Relaxed structures: P42/mmc PtS(101) on P63/mmc InSe(0001)

4 cells of PtS(101) on 7 of InSe(0001), with [010] along [1-100]; the film is strained by +0.3% and +0.1% in the plane and −0.2% along its normal. The learned potential PET-MAD placed the film on the substrate, for up to three pairs of terminations. DFT then relaxed up to 6 Å on each side of the interface, with the rest of the substrate held and the rest of the film rigid, and the same atoms of each slab alone.

The interface (42 In, 64 Pt, 64 S and 42 Se atoms), relaxed in r2SCAN+rVV10:
212
Lattice="0 6.9726 0 -14.0897 -3.4863 0 0 0 60.48" pbc="T T F"
Se -14.083 -1.156 6.748
Se -10.058 -1.156 6.748
Se -6.032 -1.156 6.748
Se -12.07 2.33 6.748
Se -8.045 2.33 6.748
Se -4.019 2.33 6.748
Se -2.006 5.816 6.748
In -12.071 -2.317 8.018
In -14.084 1.17 8.018
In -10.058 1.17 8.018
In -6.033 1.17 8.018
In -2.007 1.17 8.018
In -8.045 4.656 8.018
In -4.02 4.656 8.018
In -12.077 -2.324 10.816
In -10.064 1.162 10.816
In -6.038 1.162 10.816
In -2.013 1.162 10.816
In -8.051 4.648 10.816
In -4.026 4.648 10.816
In 0 4.648 10.816
Se -10.064 -1.162 12.083
Se -6.038 -1.162 12.083
Se -12.077 2.324 12.083
Se -8.051 2.324 12.083
Se -4.026 2.324 12.083
Se 0 2.324 12.083
Se -2.013 5.81 12.083
Se -12.077 -2.324 15.212
Se -10.064 1.162 15.212
Se -6.038 1.162 15.212
Se -2.013 1.162 15.212
Se -8.051 4.648 15.212
Se -4.026 4.648 15.212
Se 0 4.648 15.212
In -10.064 -1.162 16.48
In -6.038 -1.162 16.48
In -12.077 2.324 16.48
In -8.051 2.324 16.48
In -4.026 2.324 16.48
In 0 2.324 16.48
In -2.013 5.81 16.48
In -10.064 -1.162 19.271
In -6.038 -1.162 19.271
In -12.077 2.324 19.271
In -8.051 2.324 19.271
In -4.026 2.324 19.271
In 0 2.324 19.271
In -2.013 5.81 19.271
Se -12.077 -2.324 20.539
Se -10.064 1.162 20.539
Se -6.038 1.162 20.539
Se -2.013 1.162 20.539
Se -8.051 4.648 20.539
Se -4.026 4.648 20.539
Se 0 4.648 20.539
Se -10.064 -1.162 23.668
Se -6.038 -1.162 23.668
Se -12.077 2.324 23.668
Se -8.051 2.324 23.668
Se -4.026 2.324 23.668
Se 0 2.324 23.668
Se -2.013 5.81 23.668
In -12.064 -2.325 24.934
In -10.067 1.152 24.923
In -6.035 1.17 24.937
In -2.024 1.153 24.928
In -4.016 4.642 24.927
In -8.06 4.652 24.933
In -0.004 4.664 24.943
In -12.034 -2.348 27.723
In -10.078 1.126 27.701
In -2.062 1.134 27.711
In -6.023 1.181 27.726
In -3.993 4.611 27.709
In -8.074 4.657 27.716
In -0.005 4.687 27.739
Se -6.01 -1.174 28.895
Se -8.086 2.319 28.937
Se -0.01 2.312 28.862
Se -12.048 2.312 28.997
Se -10.052 -1.167 29.076
Se -4.018 2.321 29.051
Se -2.041 5.802 29.059
S -14.005 -2.952 31.707
S -6.964 0.543 31.716
S -14.005 0.575 31.715
S -6.96 4.052 31.715
Pt -9.087 0.491 32.418
Pt -2.036 0.462 32.412
Pt -9.085 4.103 32.417
Pt -2.037 4.13 32.414
Pt -12.748 -1.189 32.526
Pt -5.683 -1.188 32.538
Pt -12.702 2.298 32.505
Pt -5.679 2.297 32.497
S -11.322 0.538 33.094
S -4.273 0.549 33.09
S -4.275 4.046 33.09
S -11.321 4.057 33.093
S -8.616 0.548 34.597
S -1.569 0.55 34.592
S -8.614 4.041 34.598
S -1.57 4.038 34.595
Pt -7.25 2.293 35.248
Pt -0.202 2.294 35.244
Pt -7.247 -1.191 35.263
Pt -10.791 0.548 35.344
Pt -3.744 0.56 35.341
Pt -10.79 4.038 35.344
Pt -3.746 4.026 35.342
Pt -0.206 5.78 35.265
S -12.983 -2.934 36.085
S -12.984 0.549 36.085
S -5.936 0.555 36.085
S -5.938 4.033 36.084
S -10.335 0.544 37.615
S -3.29 0.544 37.615
S -10.335 4.031 37.615
S -3.29 4.031 37.615
Pt -12.527 -2.938 38.366
Pt -9.004 -1.201 38.366
Pt -12.527 0.549 38.366
Pt -5.482 0.549 38.366
Pt -9.004 2.286 38.366
Pt -1.959 2.286 38.366
Pt -5.482 4.035 38.366
Pt -1.959 5.772 38.366
S -7.674 0.543 39.117
S -0.629 0.543 39.117
S -7.674 4.03 39.117
S -0.629 4.03 39.117
S -12.053 -2.942 40.633
S -12.053 0.544 40.633
S -5.008 0.544 40.633
S -5.008 4.031 40.633
Pt -10.722 -1.201 41.384
Pt -7.2 0.549 41.384
Pt -0.155 0.549 41.384
Pt -10.722 2.286 41.384
Pt -3.678 2.286 41.384
Pt -7.2 4.035 41.384
Pt -0.155 4.035 41.384
Pt -3.678 5.772 41.384
S -9.392 0.543 42.135
S -2.347 0.543 42.135
S -9.392 4.03 42.135
S -2.347 4.03 42.135
S -13.771 -2.942 43.651
S -13.771 0.544 43.651
S -6.726 0.544 43.651
S -6.726 4.031 43.651
Pt -12.44 -1.201 44.402
Pt -5.396 -1.201 44.402
Pt -8.918 0.549 44.402
Pt -1.873 0.549 44.402
Pt -12.44 2.286 44.402
Pt -5.396 2.286 44.402
Pt -8.918 4.035 44.402
Pt -1.873 4.035 44.402
S -11.11 0.543 45.154
S -4.066 0.543 45.154
S -11.11 4.03 45.154
S -4.066 4.03 45.154
S -8.444 0.544 46.669
S -1.4 0.544 46.669
S -8.444 4.031 46.669
S -1.4 4.031 46.669
Pt -7.114 -1.201 47.42
Pt -10.636 0.549 47.42
Pt -3.592 0.549 47.42
Pt -7.114 2.286 47.42
Pt -0.069 2.286 47.42
Pt -10.636 4.035 47.42
Pt -3.592 4.035 47.42
Pt -0.069 5.772 47.42
S -12.829 -2.943 48.172
S -12.829 0.543 48.172
S -5.784 0.543 48.172
S -5.784 4.03 48.172
S -10.165 0.553 49.682
S -3.12 0.553 49.682
S -10.165 4.039 49.682
S -3.12 4.039 49.682
Pt -12.348 -2.933 50.435
Pt -8.834 -1.191 50.436
Pt -12.348 0.553 50.435
Pt -5.304 0.553 50.435
Pt -8.834 2.295 50.436
Pt -1.79 2.295 50.436
Pt -5.304 4.04 50.435
Pt -1.79 5.782 50.436
S -7.495 0.552 51.146
S -0.451 0.552 51.146
S -7.495 4.039 51.146
S -0.451 4.039 51.146
S -11.862 -2.923 52.707
S -11.862 0.563 52.707
S -4.817 0.563 52.707
S -4.817 4.05 52.707
Pt -10.486 -1.181 53.365
Pt -7.066 0.562 53.35
Pt -0.021 0.562 53.35
Pt -10.486 2.305 53.365
Pt -3.441 2.305 53.365
Pt -7.066 4.049 53.35
Pt -0.021 4.049 53.35
Pt -3.441 5.791 53.365
S -9.176 0.562 54.148
S -2.131 0.562 54.148
S -9.176 4.049 54.148
S -2.131 4.049 54.148

The strained slab of P42/mmc PtS(101) alone (64 Pt and 64 S atoms), relaxed in r2SCAN+rVV10:
128
Lattice="0 6.9726 0 -14.0897 -3.4863 0 0 0 35.84" pbc="T T F"
S -14.001 -2.951 6.688
S -14.001 0.535 6.688
S -6.956 0.535 6.688
S -6.956 4.021 6.688
Pt -12.708 -1.208 7.498
Pt -5.663 -1.208 7.498
Pt -9.053 0.535 7.463
Pt -2.008 0.535 7.463
Pt -12.708 2.278 7.498
Pt -5.663 2.278 7.498
Pt -9.053 4.021 7.463
Pt -2.008 4.021 7.463
S -11.311 0.535 8.111
S -4.266 0.535 8.111
S -11.311 4.021 8.111
S -4.266 4.021 8.111
S -8.613 0.532 9.64
S -1.568 0.532 9.64
S -8.613 4.019 9.64
S -1.568 4.019 9.64
Pt -7.252 -1.211 10.303
Pt -7.252 2.276 10.303
Pt -0.207 2.276 10.303
Pt -0.207 5.762 10.303
Pt -10.792 0.531 10.372
Pt -3.747 0.531 10.372
Pt -10.792 4.018 10.372
Pt -3.747 4.018 10.372
S -12.981 -2.954 11.116
S -12.981 0.532 11.116
S -5.937 0.532 11.116
S -5.937 4.019 11.116
S -10.335 0.526 12.645
S -3.29 0.526 12.645
S -10.335 4.012 12.645
S -3.29 4.012 12.645
Pt -12.527 -2.957 13.396
Pt -9.004 -1.219 13.396
Pt -12.527 0.53 13.396
Pt -5.482 0.53 13.396
Pt -9.004 2.267 13.396
Pt -1.96 2.267 13.396
Pt -5.482 4.016 13.396
Pt -1.96 5.753 13.396
S -7.674 0.525 14.148
S -0.629 0.525 14.148
S -7.674 4.011 14.148
S -0.629 4.011 14.148
S -12.053 -2.961 15.663
S -12.053 0.526 15.663
S -5.009 0.526 15.663
S -5.009 4.012 15.663
Pt -10.723 -1.219 16.415
Pt -7.2 0.53 16.415
Pt -0.155 0.53 16.415
Pt -10.723 2.267 16.415
Pt -3.678 2.267 16.415
Pt -7.2 4.016 16.415
Pt -0.155 4.016 16.415
Pt -3.678 5.753 16.415
S -9.393 0.525 17.166
S -2.348 0.525 17.166
S -9.393 4.011 17.166
S -2.348 4.011 17.166
S -13.772 -2.961 18.682
S -13.772 0.526 18.682
S -6.727 0.526 18.682
S -6.727 4.012 18.682
Pt -12.441 -1.219 19.433
Pt -5.396 -1.219 19.433
Pt -8.918 0.53 19.433
Pt -1.874 0.53 19.433
Pt -12.441 2.267 19.433
Pt -5.396 2.267 19.433
Pt -8.918 4.016 19.433
Pt -1.874 4.016 19.433
S -11.111 0.525 20.184
S -4.066 0.525 20.184
S -11.111 4.011 20.184
S -4.066 4.011 20.184
S -8.445 0.526 21.7
S -1.4 0.526 21.7
S -8.445 4.012 21.7
S -1.4 4.012 21.7
Pt -7.114 -1.219 22.451
Pt -10.637 0.53 22.451
Pt -3.592 0.53 22.451
Pt -7.114 2.267 22.451
Pt -0.069 2.267 22.451
Pt -10.637 4.016 22.451
Pt -3.592 4.016 22.451
Pt -0.069 5.753 22.451
S -12.829 -2.962 23.202
S -12.829 0.525 23.202
S -5.784 0.525 23.202
S -5.784 4.011 23.202
S -10.165 0.534 24.712
S -3.12 0.534 24.712
S -10.165 4.021 24.712
S -3.12 4.021 24.712
Pt -12.349 -2.952 25.465
Pt -8.835 -1.21 25.467
Pt -12.349 0.535 25.465
Pt -5.304 0.535 25.465
Pt -8.835 2.277 25.467
Pt -1.79 2.277 25.467
Pt -5.304 4.021 25.465
Pt -1.79 5.763 25.467
S -7.496 0.534 26.177
S -0.451 0.534 26.177
S -7.496 4.02 26.177
S -0.451 4.02 26.177
S -11.862 0.544 27.738
S -4.817 0.544 27.738
S -11.862 4.031 27.738
S -4.817 4.031 27.738
Pt -10.486 -1.2 28.396
Pt -7.066 0.543 28.381
Pt -0.021 0.543 28.381
Pt -10.486 2.286 28.396
Pt -3.441 2.286 28.396
Pt -7.066 4.03 28.381
Pt -0.021 4.03 28.381
Pt -3.441 5.773 28.396
S -9.176 0.544 29.178
S -2.131 0.544 29.178
S -9.176 4.03 29.178
S -2.131 4.03 29.178
